Relaxed structures from a DFT study of the gas-phase insertion MoF5 + SiCl2 → Mo(SiCl2F)F4

They can include metastable forms and fragments. Learned potentials proposed many of the starting structures.

A free molecule (2 Cl, 5 F, 1 Mo and 1 Si atoms, doublet), relaxed in ωB97X-D3(BJ):
9
pbc="F F F"
Mo -0.078 -0.502 1.076
F -1.564 -1.514 1.171
F 0.924 -1.993 0.536
F 1.286 0.064 2.107
F -1.069 1.041 1.49
F 1 -0.441 -2.196
Si 0.148 0.464 -1.218
Cl -1.72 0.638 -1.953
Cl 1.074 2.242 -1.012

The reactants' complex (2 Cl, 5 F, 1 Mo and 1 Si atoms, doublet), relaxed in ωB97X-D3(BJ):
9
pbc="F F F"
Mo 0.049 0.215 0.931
F -0.524 1.91 0.664
F 1.25 0.535 2.262
F -1.302 -0.131 2.133
F 0.373 -1.538 0.666
F -1.198 -0.094 -0.775
Cl 0.113 -1.752 -2.705
Si -0.369 0.224 -2.318
Cl 1.608 0.632 -0.858
